Relaxed structures from a DFT study of a vacancy of Si in HfSiO4 (I41/amd)

They can include metastable forms, forms that only their symmetry keeps from distorting, and reference structures, such as a clean host or a free molecule. Many lattices were held, and may come from another functional. Learned potentials proposed many of the starting structures, and made any amorphous part.

A supercell with the defect (30 Hf, 120 O and 29 Si atoms, charge -2), relaxed in HSE06:
179
Lattice="9.8718 3.2906 8.9562 3.2906 -9.8718 -8.9562 -3.2906 9.8718 -8.9562" pbc="T T T"
O -0.018 0.433 -16.761
Si -0.007 1.642 -15.675
O 1.195 -1.636 -15.284
O 1.206 1.649 -14.593
Hf 3.28 1.614 -14.183
O 3.291 -0.415 -13.733
O -0.007 3.721 -13.099
Si 3.309 -1.65 -12.683
Hf -0.006 1.648 -12.686
O 2.085 -4.94 -12.277
O 2.076 1.658 -12.276
O 4.511 1.656 -12.266
O 2.065 -1.643 -11.616
O 4.461 -1.663 -11.532
Si 3.296 -4.936 -11.19
Si 3.288 1.654 -11.191
Hf -0.008 4.941 -11.207
O 6.583 0.443 -10.913
O 0.007 0.436 -10.786
O -0.006 2.857 -10.783
O 6.587 2.865 -10.792
O 3.302 -6.16 -10.122
O 3.294 -3.729 -10.102
O 3.275 0.437 -10.116
O 3.293 2.864 -10.107
Hf 3.296 -8.226 -9.705
Hf 3.285 -1.648 -9.706
Si 0.001 1.646 -9.701
Si 6.588 1.606 -9.748
Hf 3.285 4.973 -9.701
O 1.211 -1.636 -9.292
O -1.215 4.924 -9.298
O 1.205 4.926 -9.302
O 5.378 4.935 -9.305
O 5.356 -1.632 -9.238
O 5.373 1.597 -8.664
O 7.795 1.598 -8.659
O -1.249 8.232 -8.68
O 5.361 -4.972 -8.593
O 1.215 1.644 -8.622
Hf 3.262 -4.936 -8.189
Si 6.58 -1.651 -8.175
Hf 3.295 1.652 -8.218
Si -0.003 4.925 -8.215
Si 6.584 4.927 -8.215
O 3.291 -7.02 -7.801
O 3.294 -2.854 -7.79
O 3.28 -0.42 -7.791
O 3.297 3.701 -7.768
O 3.289 6.097 -7.829
O 6.574 3.699 -7.154
O 6.579 -2.871 -7.105
O 6.58 -0.437 -7.098
O 0.007 3.709 -7.136
O -0.023 6.124 -7.131
O 6.601 6.122 -7.127
Hf 0.118 8.219 -6.757
Hf 6.572 -4.947 -6.701
Si 3.293 -1.637 -6.717
Hf 0.009 1.647 -6.712
Hf 6.585 1.639 -6.728
Si 3.292 4.939 -6.707
O 1.979 8.205 -6.414
O 4.597 8.197 -6.413
O 2.089 -4.939 -6.319
O 4.516 -4.944 -6.286
O 2.079 1.657 -6.303
O 4.509 1.66 -6.317
O 8.64 1.654 -6.311
O 2.082 -1.632 -5.633
O 4.507 -1.637 -5.635
O 8.658 -1.645 -5.638
O 8.655 4.927 -5.633
O 2.081 4.961 -5.621
O 4.501 4.961 -5.62
Si 3.278 -4.937 -5.23
Hf 6.583 -1.645 -5.193
Si 3.298 1.686 -5.227
Si 9.874 1.657 -5.244
Hf 0.004 4.962 -5.224
Hf 6.575 4.957 -5.224
O 6.594 -6.163 -4.814
O 6.584 -3.732 -4.8
O -0.009 0.429 -4.814
O 6.58 0.441 -4.81
O 0.005 2.863 -4.813
O 6.575 2.869 -4.825
O -0.012 6.998 -4.788
O 6.59 6.992 -4.784
O 3.293 -3.72 -4.152
O 9.86 0.443 -4.162
O 3.301 0.462 -4.158
O 3.292 2.906 -4.151
O 9.869 2.867 -4.152
O 9.871 -3.71 -4.142
O 3.29 8.581 -4.141
O 3.288 7.142 -3.999
Si 6.583 -4.951 -3.728
Hf 3.297 -1.636 -3.739
Hf 9.872 -1.624 -3.738
Si -0.001 1.647 -3.736
Si 6.582 1.662 -3.736
Hf 3.29 5.034 -3.739
Si 6.558 8.218 -3.727
O 1.203 -1.634 -3.331
O 5.371 -1.643 -3.322
O 7.795 -1.642 -3.321
O 1.222 4.946 -3.312
O 5.361 4.936 -3.304
O 7.792 4.92 -3.309
O 5.363 -4.965 -2.662
O 7.81 -4.962 -2.664
O 1.212 1.644 -2.657
O 5.363 1.671 -2.665
O 7.802 1.674 -2.666
O 7.802 8.22 -2.659
O 5.407 8.2 -2.576
Hf 3.297 1.653 -2.256
Hf 9.875 1.651 -2.253
Hf 9.871 -4.9 -2.223
Si 6.583 -1.645 -2.208
Si 6.577 4.921 -2.227
Hf 3.289 8.145 -2.182
O 3.26 -2.857 -1.867
O 9.899 -2.847 -1.857
O 3.261 -0.427 -1.871
O 9.903 -0.42 -1.865
O 3.282 3.696 -1.819
O 3.287 6.096 -1.772
O 6.584 -2.909 -1.218
O 6.581 -0.382 -1.217
O 6.584 10.301 -1.167
O 6.577 3.711 -1.141
O 6.587 6.131 -1.14
Si 3.271 -1.641 -0.781
Si 9.889 -1.629 -0.771
Hf 6.584 8.222 -0.752
Hf 6.582 1.602 -0.745
Si 3.282 4.879 -0.715
O 11.087 -4.933 -0.345
O 2.074 1.641 -0.334
O 4.5 1.647 -0.342
O 8.662 1.657 -0.343
O 4.514 8.229 -0.281
O 4.49 -1.643 0.247
O 8.668 -1.632 0.251
O 11.116 -1.642 0.286
O 8.661 4.93 0.338
O 4.503 4.902 0.358
Si 3.292 1.643 0.744
Si 9.868 1.654 0.744
Hf 6.582 4.922 0.749
Hf 6.605 11.512 0.75
Hf 6.578 -1.656 1.063
O 6.581 0.47 1.143
O 6.584 2.874 1.215
O 6.588 7 1.169
O 6.586 9.434 1.158
O 3.28 0.447 1.834
O 9.88 0.456 1.835
O 3.306 2.853 1.832
O 9.859 2.868 1.828
Hf 9.748 -1.65 2.204
Si 6.583 8.223 2.238
Si 6.581 1.628 2.259
O 5.367 4.943 2.664
O 7.802 4.946 2.66
O 7.792 8.22 3.324
O 5.387 1.607 3.373
O 7.775 1.609 3.372
Hf 9.88 1.618 3.732
Si 6.585 4.966 3.727
O 9.867 -0.419 4.178
O 6.59 3.747 4.817
Hf 6.58 1.761 5.223
O 8.646 1.651 5.639
O 8.653 4.937 6.297
Si 9.869 1.646 6.716
O 9.857 2.866 7.786
